Relaxed structures from a DFT study of Cl substituting for Al at the coincidence interface of RhAl(110) with O-terminated α-quartz SiO2(0001)

They can include metastable forms and reference structures, such as a clean host or a free molecule. Learned potentials proposed many of the starting structures, and made any amorphous part.

A periodic cell (Al60ClO72Rh61Si30), relaxed in r2SCAN with the first 38 atoms held:
224
Lattice="0 8.4245 0 -14.8926 0 0 0.5693 0.2004 23.4122" pbc="T T T"
Al -10.177 3.389 0.026
Al -4.3 7.672 0.021
Rh -2.67 1.131 0.125
Al -13.15 7.569 0.123
Rh -14.691 1.071 0.217
Rh -8.863 1.084 0.192
Rh -11.723 1.167 0.22
Rh -5.828 1.233 0.186
Rh -11.788 5.259 0.218
Rh -14.634 5.407 0.199
Rh -8.808 5.444 0.193
Rh -5.75 5.397 0.224
Rh -2.781 5.425 0.198
Si -7.641 7.001 20.704
Si -2.621 7.114 20.727
Si -10.2 2.523 20.787
Si -0.187 2.791 20.788
Si -5.125 2.963 20.756
Si -12.622 6.789 20.821
O -1.437 8.027 21.31
O -3.936 3.695 21.536
O -11.61 2.44 21.59
O -14.025 6.661 21.62
O -8.972 6.839 21.62
O -6.437 7.47 21.654
O -1.427 2.673 21.831
O -6.325 2.757 21.832
O -9.073 2.814 21.922
O -14.063 3.468 21.922
O -3.625 6.866 21.979
O -11.574 7.216 22.04
Al -0.347 7.653 22.608
Al -12.498 3.417 22.828
Al -9.851 7.687 22.899
Al -3.614 3.521 23.243
Al -6.742 3.625 23.315
Al -0.682 3.595 23.274
Al -6.664 7.776 23.361
Al -1.285 1.246 2.142
Al -7.272 1.265 2.136
Al -4.253 1.274 2.081
Rh -2.766 3.346 2.11
Rh -14.686 3.371 2.123
Al -7.248 5.489 2.131
Al -1.294 5.477 2.117
Al -13.199 1.265 2.167
Al -10.22 1.254 2.174
Rh -11.701 3.351 2.18
Rh -8.711 3.38 2.158
Rh -5.753 3.377 2.155
Al -13.196 5.457 2.194
Al -10.226 5.483 2.167
Al -4.258 5.475 2.155
Rh -14.7 7.545 2.185
Rh -11.675 7.57 2.18
Rh -8.724 7.585 2.185
Rh -5.751 7.601 2.162
Rh -2.786 7.6 2.164
Rh -14.681 1.261 4.24
Rh -2.779 1.283 4.244
Al -13.193 3.369 4.207
Al -10.211 3.378 4.216
Al -7.222 3.384 4.229
Al -4.265 3.375 4.191
Al -1.275 3.373 4.174
Rh -2.771 5.476 4.249
Al -13.19 7.581 4.206
Al -7.247 7.596 4.219
Al -4.25 7.598 4.213
Al -1.294 7.582 4.221
Rh -11.695 1.269 4.278
Rh -8.721 1.292 4.279
Rh -5.749 1.279 4.254
Rh -14.69 5.483 4.269
Rh -11.696 5.486 4.278
Rh -8.716 5.485 4.276
Rh -5.749 5.5 4.269
Al -10.195 7.588 4.25
Al -1.282 1.272 6.328
Rh -14.676 3.378 6.275
Rh -11.682 3.386 6.319
Rh -8.719 3.395 6.341
Rh -5.743 3.395 6.344
Rh -2.782 3.379 6.28
Rh -14.676 7.6 6.308
Rh -11.7 7.596 6.334
Rh -8.709 7.607 6.349
Rh -5.757 7.605 6.328
Rh -2.772 7.602 6.323
Al -13.179 1.268 6.357
Al -10.2 1.277 6.394
Al -7.226 1.283 6.389
Al -4.268 1.281 6.367
Al -13.185 5.492 6.37
Al -10.198 5.492 6.387
Al -7.231 5.499 6.395
Al -4.254 5.493 6.377
Al -1.288 5.496 6.378
Al -1.302 3.42 8.33
Rh -14.676 1.291 8.356
Rh -11.692 1.277 8.434
Rh -2.753 1.291 8.381
Al -13.143 3.382 8.372
Al -7.245 3.393 8.438
Rh -14.636 5.479 8.374
Rh -11.675 5.481 8.435
Rh -8.709 5.516 8.45
Rh -2.808 5.486 8.398
Al -10.221 7.6 8.436
Al -4.322 7.607 8.421
Al -1.209 7.567 8.448
Rh -8.712 1.279 8.452
Rh -5.738 1.276 8.458
Al -10.198 3.389 8.48
Al -4.254 3.393 8.457
Rh -5.757 5.515 8.472
Al -13.212 7.595 8.469
Al -7.212 7.621 8.524
Rh 0.163 3.412 10.218
Rh -2.79 7.461 10.324
Rh -11.747 3.277 10.393
Rh -8.692 3.338 10.4
Rh -5.738 3.312 10.403
Rh -2.724 3.472 10.429
Rh -11.721 7.515 10.378
Rh -8.778 7.546 10.405
Rh 0.236 7.373 10.486
Rh -1.291 1.058 10.649
Rh -5.676 7.603 10.55
Al -13.308 1.223 10.667
Al -10.247 1.313 10.687
Al -4.069 1.286 10.669
Al -7.253 5.585 10.66
Al -13.205 5.395 10.77
Al -10.172 5.456 10.78
Al -7.165 1.253 10.908
Al -4.229 5.492 10.897
O -9.83 0.318 12.115
Cl -1.039 2.767 12.072
O -12.612 4.445 12.18
O -7.186 4.672 12.197
O -13.236 1.319 12.401
O -4.01 1.456 12.525
O -10.382 5.677 12.515
O -7.57 1.457 12.622
Al -1.729 7.275 12.55
O -4.681 5.064 12.663
Al -4.021 3.278 12.752
O -5.401 7.655 12.753
O -1.615 5.594 12.887
O -0.159 7.917 12.937
Si -8.749 0.597 13.316
Si -11.478 4.807 13.31
Si -6.144 4.788 13.409
Si -4.438 0.209 13.512
Si -13.938 0.492 13.574
O -10.727 3.504 13.916
O -8.141 7.647 13.914
O -5.551 3.316 13.993
O -2.844 3.483 13.971
O -2.962 7.844 14
Si -1.78 4.658 14.165
O -12.765 8.072 14.306
O -9.524 1.295 14.554
O -0.363 4.015 14.629
O -12.236 5.511 14.553
O 0.212 1.411 14.688
O -6.8 5.527 14.673
O -4.922 0.964 14.866
Si -10.279 2.581 15.153
Si -7.734 6.777 15.194
Si -12.679 6.843 15.335
Si -5.372 2.419 15.398
O -2.326 5.591 15.377
Si -0.225 2.696 15.549
Si -2.777 7.105 15.538
O -11.594 2.197 16.013
O -9.093 6.349 15.97
O -14.128 6.68 16.038
O -6.817 2.372 16.056
O -9.257 3.303 16.191
O -4.222 7.127 16.187
O -1.642 2.436 16.28
O -6.819 7.557 16.275
O -4.272 3.044 16.393
O -1.62 7.823 16.397
O -11.587 7.151 16.477
O -14.017 3.018 16.677
Si -7.924 3.004 17.049
Si -10.112 6.956 17.079
Si -0.278 7.242 17.13
Si -12.521 2.786 17.192
Si -2.871 2.88 17.215
Si -5.486 7.379 17.162
O -9.633 8.405 17.601
O -7.406 4.398 17.654
O -11.966 4.189 17.768
O -5.245 0.332 17.961
O -2.546 4.256 18
O 0.331 8.492 17.95
O -0.598 6.024 18.133
O -5.563 6.13 18.173
O -3.032 1.711 18.308
O -8.139 1.98 18.272
O -12.551 1.731 18.414
O -10.183 5.985 18.377
Si -8.878 0.672 18.844
Si -6.458 4.962 18.834
Si -4.09 0.738 19.023
Si -11.126 4.831 18.985
Si -1.443 4.932 18.965
Si -13.586 0.692 19.068
O -5.541 3.774 19.414
O -3.33 7.818 19.465
O -7.837 8.06 19.492
O -0.449 3.787 19.552
O -10.213 3.724 19.705
O -12.691 7.956 19.732
O -9.904 1.133 20.016
O -7.341 5.555 20.04
O -12.146 5.43 20.107
O 0.439 1.428 20.22
O -2.118 5.664 20.222
O -4.721 1.461 20.301

A periodic cell (Al61O72Rh61Si30), relaxed in r2SCAN with the first 38 atoms held:
224
Lattice="0 8.4245 0 -14.8926 0 0 0.5693 0.2004 23.4122" pbc="T T T"
Al -10.177 3.389 0.026
Al -4.3 7.672 0.021
Rh -2.67 1.131 0.125
Al -13.15 7.569 0.123
Rh -14.691 1.071 0.217
Rh -8.863 1.084 0.192
Rh -11.723 1.167 0.22
Rh -5.828 1.233 0.186
Rh -11.788 5.259 0.218
Rh -14.634 5.407 0.199
Rh -8.808 5.444 0.193
Rh -5.75 5.397 0.224
Rh -2.781 5.425 0.198
Si -7.641 7.001 20.704
Si -2.621 7.114 20.727
Si -10.2 2.523 20.787
Si -0.187 2.791 20.788
Si -5.125 2.963 20.756
Si -12.622 6.789 20.821
O -1.437 8.027 21.31
O -3.936 3.695 21.536
O -11.61 2.44 21.59
O -14.025 6.661 21.62
O -8.972 6.839 21.62
O -6.437 7.47 21.654
O -1.427 2.673 21.831
O -6.325 2.757 21.832
O -9.073 2.814 21.922
O -14.063 3.468 21.922
O -3.625 6.866 21.979
O -11.574 7.216 22.04
Al -0.347 7.653 22.608
Al -12.498 3.417 22.828
Al -9.851 7.687 22.899
Al -3.614 3.521 23.243
Al -6.742 3.625 23.315
Al -0.682 3.595 23.274
Al -6.664 7.776 23.361
Al -1.289 1.231 2.14
Al -7.281 1.253 2.135
Al -4.258 1.262 2.08
Rh -2.771 3.332 2.106
Rh -14.692 3.358 2.122
Al -7.255 5.477 2.13
Al -1.297 5.461 2.116
Al -10.228 1.242 2.175
Al -13.204 1.252 2.168
Rh -11.709 3.34 2.182
Rh -8.721 3.368 2.158
Rh -5.762 3.365 2.152
Al -13.201 5.441 2.194
Al -10.234 5.47 2.168
Al -4.265 5.46 2.152
Rh -14.705 7.531 2.183
Rh -11.683 7.558 2.181
Rh -8.733 7.574 2.183
Rh -5.76 7.59 2.157
Rh -2.792 7.587 2.157
Rh -14.692 1.238 4.239
Rh -5.762 1.258 4.247
Rh -2.787 1.262 4.235
Al -13.204 3.347 4.213
Al -1.284 3.349 4.176
Al -10.23 3.358 4.223
Al -7.236 3.364 4.226
Al -4.274 3.353 4.186
Rh -2.781 5.45 4.236
Al -13.202 7.56 4.206
Al -10.205 7.569 4.248
Al -7.26 7.576 4.218
Al -4.263 7.576 4.201
Al -1.303 7.558 4.211
Rh -11.709 1.249 4.282
Rh -8.736 1.273 4.279
Rh -14.699 5.455 4.267
Rh -11.71 5.465 4.282
Rh -8.731 5.465 4.274
Rh -5.761 5.479 4.262
Al -4.286 1.249 6.348
Al -1.292 1.237 6.336
Rh -14.691 3.335 6.29
Rh -2.793 3.344 6.276
Rh -11.71 3.358 6.336
Rh -8.739 3.368 6.341
Rh -5.76 3.368 6.333
Rh -14.69 7.565 6.302
Rh -11.713 7.569 6.332
Rh -8.729 7.581 6.348
Rh -5.771 7.575 6.323
Rh -2.788 7.568 6.291
Al -13.199 1.241 6.367
Al -10.224 1.253 6.4
Al -7.242 1.255 6.384
Al -13.209 5.452 6.381
Al -10.22 5.462 6.388
Al -7.25 5.472 6.384
Al -4.265 5.461 6.363
Al -1.299 5.454 6.37
Al -1.306 3.35 8.339
Rh -8.733 1.245 8.45
Rh -5.754 1.248 8.446
Rh -2.788 1.229 8.352
Rh 0.199 1.221 8.395
Rh -11.722 1.255 8.45
Al -13.205 3.34 8.43
Al -4.264 3.347 8.436
Al -7.263 3.36 8.427
Rh -14.671 5.421 8.395
Rh -11.704 5.439 8.445
Rh -2.817 5.44 8.38
Rh -8.729 5.487 8.442
Al -1.271 7.527 8.402
Al -13.205 7.558 8.423
Al -10.246 7.568 8.445
Al -4.318 7.571 8.413
Al -10.233 3.355 8.483
Rh -5.772 5.48 8.452
Al -7.226 7.589 8.512
Rh 0.062 3.373 10.333
Rh -2.81 7.4 10.296
Rh -11.783 3.243 10.429
Rh -8.723 3.32 10.382
Rh -5.742 3.299 10.394
Rh -2.748 3.408 10.372
Rh 0.219 7.382 10.369
Rh -11.771 7.476 10.368
Rh -8.787 7.515 10.403
Rh -5.692 7.579 10.525
Al -7.263 5.543 10.643
Rh -1.337 1.052 10.734
Al -4.031 1.241 10.673
Al -13.443 1.262 10.715
Al -10.282 1.268 10.669
Al -10.196 5.424 10.734
Al -7.166 1.23 10.816
Al -13.254 5.347 10.755
Al -4.264 5.443 10.786
O -9.785 0.321 12.108
O -12.634 4.518 12.234
O -7.048 4.696 12.201
O -13.104 0.914 12.405
O -7.508 1.503 12.537
Al -1.037 2.543 12.462
O -10.281 5.598 12.484
Al -1.587 7.694 12.547
O -4.104 1.48 12.552
Al -4.002 3.299 12.584
O -4.528 5.116 12.65
O -1.61 5.925 12.662
O -5.451 7.616 12.754
Si -8.717 0.735 13.274
Si -11.531 5.047 13.323
O -2.347 3.468 13.404
Si -6.008 4.91 13.397
Si -4.535 0.217 13.505
O -0.216 7.927 13.591
Si -13.97 0.6 13.698
Si -1.726 4.947 13.889
O 0.016 2.038 14.034
O -5.392 3.422 13.997
O -8.152 7.855 14.046
O -3.03 7.962 14.01
O -12.287 6.191 14.194
O -9.522 1.654 14.335
O -11.041 3.863 14.314
O -0.341 4.464 14.596
O -6.722 5.659 14.63
O -13.008 0.234 14.937
O -5.059 0.958 14.851
O -2.665 5.534 15.056
Si -10.261 2.775 15.203
Si -7.701 6.856 15.208
Si -5.353 2.453 15.357
Si -0.186 3.048 15.364
Si -12.698 7.132 15.422
Si -2.865 7.085 15.445
O -9.052 6.343 15.948
O -6.768 2.489 16.055
O -11.357 2.121 16.193
O -1.524 2.627 16.154
O -9.175 3.452 16.191
O -14.039 6.619 16.16
O -4.246 7.135 16.209
O -13.819 3.017 16.312
O -4.145 3.016 16.262
O -1.618 7.624 16.303
O -6.828 7.581 16.36
O -11.52 7.167 16.497
Si -2.791 2.895 17.144
Si -7.88 3.084 17.063
Si -10.048 6.944 17.081
Si -0.292 7.172 17.139
Si -12.465 2.76 17.155
Si -5.478 7.416 17.21
O -9.555 8.387 17.595
O -7.35 4.468 17.667
O -12.008 4.178 17.778
O -5.196 0.392 17.952
O -2.558 4.255 17.976
O 0.197 8.465 17.976
O -0.599 5.961 18.141
O -2.918 1.67 18.178
O -8.116 2.012 18.243
O -5.522 6.193 18.256
O -12.723 1.733 18.355
O -10.16 5.951 18.356
Si -8.837 0.696 18.835
Si -6.422 5.001 18.868
Si -4.004 0.769 18.98
Si -11.13 4.825 18.975
Si -1.469 4.908 18.982
Si -13.676 0.659 19.066
O -5.525 3.787 19.416
O -3.278 7.836 19.441
O -0.472 3.751 19.529
O -7.806 8.084 19.503
O -10.224 3.715 19.692
O -12.734 7.944 19.706
O -9.893 1.149 19.983
O -12.139 5.44 20.094
O -7.345 5.552 20.057
O 0.407 1.406 20.242
O -4.626 1.507 20.25
O -2.143 5.651 20.223

A periodic cell (Al60ClO72Rh61Si30), relaxed in r2SCAN with the first 38 atoms held:
224
Lattice="0 8.4245 0 -14.8926 0 0 0.5693 0.2004 23.4122" pbc="T T T"
Al -10.177 3.389 0.026
Al -4.3 7.672 0.021
Rh -2.67 1.131 0.125
Al -13.15 7.569 0.123
Rh -14.691 1.071 0.217
Rh -8.863 1.084 0.192
Rh -11.723 1.167 0.22
Rh -5.828 1.233 0.186
Rh -11.788 5.259 0.218
Rh -14.634 5.407 0.199
Rh -8.808 5.444 0.193
Rh -5.75 5.397 0.224
Rh -2.781 5.425 0.198
Si -7.641 7.001 20.704
Si -2.621 7.114 20.727
Si -10.2 2.523 20.787
Si -0.187 2.791 20.788
Si -5.125 2.963 20.756
Si -12.622 6.789 20.821
O -1.437 8.027 21.31
O -3.936 3.695 21.536
O -11.61 2.44 21.59
O -14.025 6.661 21.62
O -8.972 6.839 21.62
O -6.437 7.47 21.654
O -1.427 2.673 21.831
O -6.325 2.757 21.832
O -9.073 2.814 21.922
O -14.063 3.468 21.922
O -3.625 6.866 21.979
O -11.574 7.216 22.04
Al -0.347 7.653 22.608
Al -12.498 3.417 22.828
Al -9.851 7.687 22.899
Al -3.614 3.521 23.243
Al -6.742 3.625 23.315
Al -0.682 3.595 23.274
Al -6.664 7.776 23.361
Al -7.273 1.273 2.136
Al -4.25 1.282 2.084
Al -1.282 1.255 2.147
Rh -14.687 3.377 2.135
Rh -2.763 3.353 2.116
Al -7.249 5.496 2.13
Al -1.292 5.485 2.119
Al -13.201 1.275 2.173
Al -10.224 1.263 2.176
Rh -11.703 3.358 2.189
Rh -8.714 3.386 2.16
Rh -5.752 3.384 2.156
Al -13.196 5.463 2.197
Al -10.23 5.491 2.167
Al -4.257 5.482 2.155
Rh -14.698 7.554 2.195
Rh -11.68 7.579 2.187
Rh -8.728 7.592 2.185
Rh -5.751 7.607 2.16
Rh -2.783 7.609 2.168
Rh -5.747 1.291 4.247
Al -13.196 3.382 4.226
Al -10.217 3.39 4.227
Al -7.225 3.395 4.226
Al -4.258 3.385 4.199
Al -1.272 3.384 4.193
Al -13.191 7.595 4.218
Al -7.249 7.607 4.215
Al -4.248 7.611 4.21
Al -1.29 7.595 4.229
Rh -14.682 1.276 4.264
Rh -11.699 1.283 4.29
Rh -8.724 1.304 4.28
Rh -2.77 1.297 4.257
Rh -14.688 5.491 4.282
Rh -11.699 5.499 4.286
Rh -8.722 5.496 4.275
Rh -5.75 5.511 4.265
Rh -2.767 5.485 4.251
Al -10.196 7.601 4.253
Rh -14.679 3.4 6.328
Rh -11.692 3.407 6.341
Rh -8.721 3.408 6.347
Rh -5.747 3.402 6.327
Rh -2.769 3.391 6.315
Rh -14.67 7.612 6.331
Rh -11.697 7.617 6.344
Rh -5.757 7.63 6.314
Rh -2.769 7.624 6.32
Al -13.179 1.292 6.379
Al -10.2 1.299 6.401
Al -7.227 1.3 6.389
Al -4.266 1.299 6.364
Al -1.276 1.292 6.373
Al -13.183 5.508 6.388
Al -10.202 5.508 6.393
Al -7.241 5.513 6.38
Al -4.261 5.508 6.353
Al -1.278 5.506 6.373
Rh -8.711 7.624 6.351
Rh -2.769 5.533 8.345
Rh -14.642 1.289 8.429
Rh -11.679 1.317 8.443
Rh -5.736 1.305 8.445
Rh -2.772 1.29 8.418
Al -13.176 3.412 8.424
Al -4.277 3.406 8.436
Al -1.281 3.382 8.423
Rh -14.666 5.527 8.433
Rh -8.714 5.531 8.443
Rh -5.794 5.522 8.4
Al -10.215 7.618 8.441
Al -4.323 7.621 8.412
Al -1.22 7.642 8.447
Rh -8.711 1.295 8.47
Al -10.193 3.418 8.484
Al -7.234 3.4 8.454
Rh -11.692 5.505 8.456
Al -13.176 7.618 8.47
Al -7.203 7.643 8.515
Rh 0.199 3.44 10.344
Rh -11.731 3.327 10.408
Rh -8.693 3.396 10.408
Rh -2.811 3.533 10.396
Rh -8.751 7.541 10.404
Rh -11.699 7.579 10.395
Rh -2.73 7.555 10.354
Rh -5.735 3.298 10.46
Rh 0.245 7.539 10.494
Rh -5.666 7.716 10.537
Al -10.22 1.349 10.691
Rh -1.304 1.328 10.667
Al -7.201 5.612 10.677
Al -13.243 1.291 10.76
Al -4.033 1.324 10.767
Al -13.131 5.5 10.779
Al -10.149 5.494 10.804
Al -1.102 5.469 10.817
Al -7.155 1.28 10.866
Cl -3.728 5.575 11.041
O -9.864 0.303 12.108
O -6.738 4.664 12.113
O -12.59 4.544 12.21
O -13.247 1.514 12.492
O -7.61 1.431 12.577
O -4.015 1.469 12.637
O -10.302 5.67 12.552
Al -1.668 7.543 12.57
O -1.293 5.718 12.667
O -5.386 7.617 12.707
Al -4.014 3.299 12.951
O -0.106 8.056 13.037
Si -8.77 0.57 13.301
Si -11.434 4.84 13.337
O -2.349 3.379 13.378
Si -4.459 0.154 13.523
O -4.5 4.981 13.473
Si -13.856 0.599 13.648
Si -6.064 4.699 13.591
O -10.726 3.509 13.933
Si -1.5 4.63 13.884
O -8.145 7.634 13.921
O -5.712 3.067 14.025
O -2.947 7.796 13.969
O -12.674 8.119 14.292
O -9.538 1.282 14.541
O -0.122 4.028 14.466
O -12.152 5.565 14.593
O -7.047 5.358 14.672
O 0.329 1.429 14.84
O -4.942 0.796 14.938
O -2.186 5.492 15.075
Si -10.273 2.572 15.158
Si -7.792 6.717 15.19
Si -12.641 6.898 15.342
Si -5.42 2.26 15.439
Si -2.759 6.936 15.443
Si -0.129 2.796 15.528
O -11.598 2.213 16.019
O -9.158 6.381 15.99
O -14.117 6.726 15.988
O -1.61 2.605 16.147
O -4.194 6.859 16.117
O -6.796 2.233 16.221
O -4.221 2.996 16.247
O -9.227 3.264 16.194
O -6.776 7.43 16.23
O -1.662 7.678 16.362
O -11.621 7.214 16.548
O -13.998 3.165 16.707
Si -2.847 2.909 17.133
Si -7.923 2.986 17.1
Si -10.135 7.003 17.12
Si -0.28 7.212 17.104
Si -5.424 7.284 17.095
Si -12.511 2.818 17.203
O -7.386 4.403 17.636
O -9.615 8.447 17.611
O -5.123 0.271 17.824
O -11.906 4.193 17.784
O -2.564 4.28 17.948
O 0.273 8.478 17.945
O -0.554 5.973 18.098
O -2.982 1.713 18.204
O -5.536 6.125 18.202
O -12.596 1.723 18.385
O -8.176 2.036 18.373
O -10.183 6.035 18.422
Si -6.459 4.968 18.836
Si -8.883 0.688 18.882
Si -4.044 0.745 18.945
Si -1.449 4.925 18.939
Si -11.1 4.849 19.011
Si -13.619 0.678 19.052
O -5.547 3.788 19.425
O -0.482 3.767 19.541
O -3.294 7.847 19.458
O -7.83 8.076 19.504
O -10.189 3.735 19.72
O -12.717 7.94 19.712
O -9.935 1.114 20.04
O -7.361 5.56 20.025
O -12.143 5.423 20.123
O 0.43 1.425 20.213
O -4.719 1.49 20.193
O -2.125 5.673 20.185

A periodic cell (Al60ClO72Rh61Si30), relaxed in r2SCAN with the first 38 atoms held:
224
Lattice="0 8.4245 0 -14.8926 0 0 0.5693 0.2004 23.4122" pbc="T T T"
Al -10.177 3.389 0.026
Al -4.3 7.672 0.021
Rh -2.67 1.131 0.125
Al -13.15 7.569 0.123
Rh -14.691 1.071 0.217
Rh -8.863 1.084 0.192
Rh -11.723 1.167 0.22
Rh -5.828 1.233 0.186
Rh -11.788 5.259 0.218
Rh -14.634 5.407 0.199
Rh -8.808 5.444 0.193
Rh -5.75 5.397 0.224
Rh -2.781 5.425 0.198
Si -7.641 7.001 20.704
Si -2.621 7.114 20.727
Si -10.2 2.523 20.787
Si -0.187 2.791 20.788
Si -5.125 2.963 20.756
Si -12.622 6.789 20.821
O -1.437 8.027 21.31
O -3.936 3.695 21.536
O -11.61 2.44 21.59
O -14.025 6.661 21.62
O -8.972 6.839 21.62
O -6.437 7.47 21.654
O -1.427 2.673 21.831
O -6.325 2.757 21.832
O -9.073 2.814 21.922
O -14.063 3.468 21.922
O -3.625 6.866 21.979
O -11.574 7.216 22.04
Al -0.347 7.653 22.608
Al -12.498 3.417 22.828
Al -9.851 7.687 22.899
Al -3.614 3.521 23.243
Al -6.742 3.625 23.315
Al -0.682 3.595 23.274
Al -6.664 7.776 23.361
Al -7.275 1.245 2.141
Al -1.283 1.225 2.143
Al -4.254 1.255 2.085
Rh -2.768 3.326 2.11
Rh -14.684 3.352 2.127
Al -7.251 5.468 2.133
Al -1.292 5.455 2.116
Al -13.199 1.246 2.171
Al -10.221 1.234 2.178
Rh -11.7 3.333 2.188
Rh -8.713 3.36 2.164
Rh -5.756 3.357 2.163
Al -13.192 5.435 2.194
Al -10.226 5.461 2.172
Al -4.261 5.452 2.154
Rh -14.697 7.527 2.188
Rh -11.676 7.552 2.184
Rh -8.725 7.568 2.193
Rh -5.755 7.583 2.165
Rh -2.786 7.582 2.162
Rh -2.776 1.253 4.247
Al -13.189 3.339 4.221
Al -10.218 3.346 4.233
Al -7.23 3.35 4.239
Al -4.264 3.341 4.202
Al -1.273 3.342 4.178
Rh -2.771 5.44 4.24
Al -1.29 7.55 4.218
Al -13.188 7.551 4.21
Al -7.248 7.56 4.231
Al -4.252 7.565 4.21
Rh -14.68 1.233 4.252
Rh -11.698 1.239 4.29
Rh -5.751 1.243 4.266
Rh -8.726 1.254 4.298
Rh -14.685 5.447 4.269
Rh -11.697 5.455 4.289
Rh -8.719 5.452 4.287
Rh -5.753 5.463 4.274
Al -10.198 7.555 4.258
Al -1.276 1.228 6.343
Rh -14.675 3.339 6.305
Rh -2.768 3.34 6.294
Rh -5.757 7.544 6.347
Rh -14.667 7.552 6.315
Rh -11.701 7.554 6.349
Rh -2.771 7.552 6.303
Al -13.182 1.231 6.374
Al -10.212 1.239 6.406
Al -7.236 1.235 6.393
Al -4.264 1.234 6.361
Rh -11.694 3.347 6.353
Rh -8.729 3.356 6.357
Rh -5.752 3.354 6.356
Al -13.188 5.446 6.386
Al -10.212 5.438 6.403
Al -7.231 5.443 6.412
Al -4.251 5.445 6.363
Al -1.277 5.447 6.355
Rh -8.717 7.538 6.376
Rh -14.658 1.215 8.412
Rh -11.703 1.242 8.449
Rh -8.759 1.233 8.438
Rh -5.73 1.222 8.403
Rh -2.75 1.2 8.385
Al -13.198 3.335 8.43
Al -4.241 3.325 8.422
Al -1.263 3.312 8.367
Rh -14.674 5.449 8.416
Rh -2.758 5.449 8.374
Al -4.289 7.541 8.43
Al -1.217 7.558 8.413
Al -7.291 3.308 8.496
Rh -11.7 5.424 8.468
Rh -8.718 5.388 8.494
Rh -5.72 5.435 8.502
Al -13.194 7.541 8.477
Al -10.234 7.532 8.455
Al -7.228 7.564 8.521
Al -10.198 3.326 8.557
Rh -2.759 3.419 10.349
Rh 0.134 3.387 10.342
Rh -2.699 7.431 10.341
Rh -11.786 3.238 10.429
Rh -5.727 3.264 10.393
Rh -8.799 7.437 10.413
Rh -11.73 7.502 10.408
Rh 0.192 7.413 10.484
Rh -5.668 7.586 10.531
Al -7.22 5.56 10.573
Al -13.304 1.187 10.712
Rh -1.301 1.224 10.683
Al -10.271 1.279 10.669
Rh -8.698 3.233 10.659
Al -3.885 1.191 10.754
Al -13.202 5.436 10.754
Al -10.165 5.368 10.756
Al -4.231 5.475 10.8
Al -1.301 5.372 10.874
Cl -6.49 1.234 11.289
O -9.89 0.16 12.024
O -7.055 4.698 12.102
O -12.653 4.477 12.168
O -13.425 1.529 12.425
O -10.346 5.581 12.495
O -3.967 1.436 12.583
O -8.567 2.224 12.594
O -4.57 5.084 12.605
Al -1.748 7.478 12.58
Al -3.958 3.281 12.657
O -1.409 5.665 12.738
O -5.317 7.562 12.863
O -0.186 8.022 13.036
Si -9.035 0.837 13.266
Si -11.513 4.819 13.301
Si -6.058 4.904 13.344
Si -4.426 0.209 13.572
Si -13.969 0.619 13.621
O -2.555 3.424 13.621
O -8.01 8.099 13.853
O -5.478 3.419 13.982
O -10.902 3.511 14.008
Si -1.62 4.642 14.001
O -2.918 7.878 14.04
O -12.746 8.202 14.265
O -12.258 5.643 14.471
O -6.826 5.725 14.491
O -9.94 1.147 14.585
O -0.232 4.053 14.565
O 0.225 1.454 14.816
O -4.914 1.02 14.894
Si -7.706 7.021 15.028
O -2.308 5.556 15.15
Si -10.46 2.539 15.202
Si -12.666 6.957 15.284
Si -5.383 2.489 15.375
Si -2.769 7.038 15.516
Si -0.229 2.781 15.578
O -9.081 6.545 15.774
O -6.846 2.439 15.989
O -14.114 6.774 15.994
O -11.765 2.22 16.092
O -4.227 7.018 16.137
O -1.708 2.559 16.182
O -9.335 3.195 16.186
O -6.785 7.638 16.21
O -4.29 3.137 16.367
O -11.577 7.208 16.439
O -1.652 7.719 16.442
O -14.134 3.128 16.796
Si -7.968 2.991 17.02
Si -10.08 6.999 16.982
Si -0.252 7.241 17.137
Si -5.482 7.367 17.112
Si -2.894 2.95 17.193
Si -12.629 2.855 17.28
O -7.464 4.387 17.643
O -9.627 8.416 17.599
O -12.007 4.243 17.793
O -5.181 0.312 17.905
O -2.531 4.319 17.973
O 0.304 8.512 17.96
O -0.505 5.998 18.131
O -5.621 6.126 18.125
O -8.1 1.958 18.248
O -10.119 5.944 18.229
O -3.03 1.758 18.264
O -12.63 1.803 18.5
Si -8.864 0.674 18.839
Si -6.497 4.954 18.813
Si -4.063 0.753 18.99
Si -11.074 4.86 18.952
Si -1.409 4.945 18.957
Si -13.622 0.696 19.1
O -5.558 3.787 19.415
O -0.45 3.773 19.544
O -3.3 7.842 19.457
O -7.829 8.063 19.493
O -10.201 3.725 19.689
O -12.71 7.96 19.733
O -9.895 1.142 20.004
O -7.36 5.557 20.029
O -12.066 5.477 20.09
O -2.098 5.678 20.203
O 0.392 1.396 20.26
O -4.72 1.474 20.258
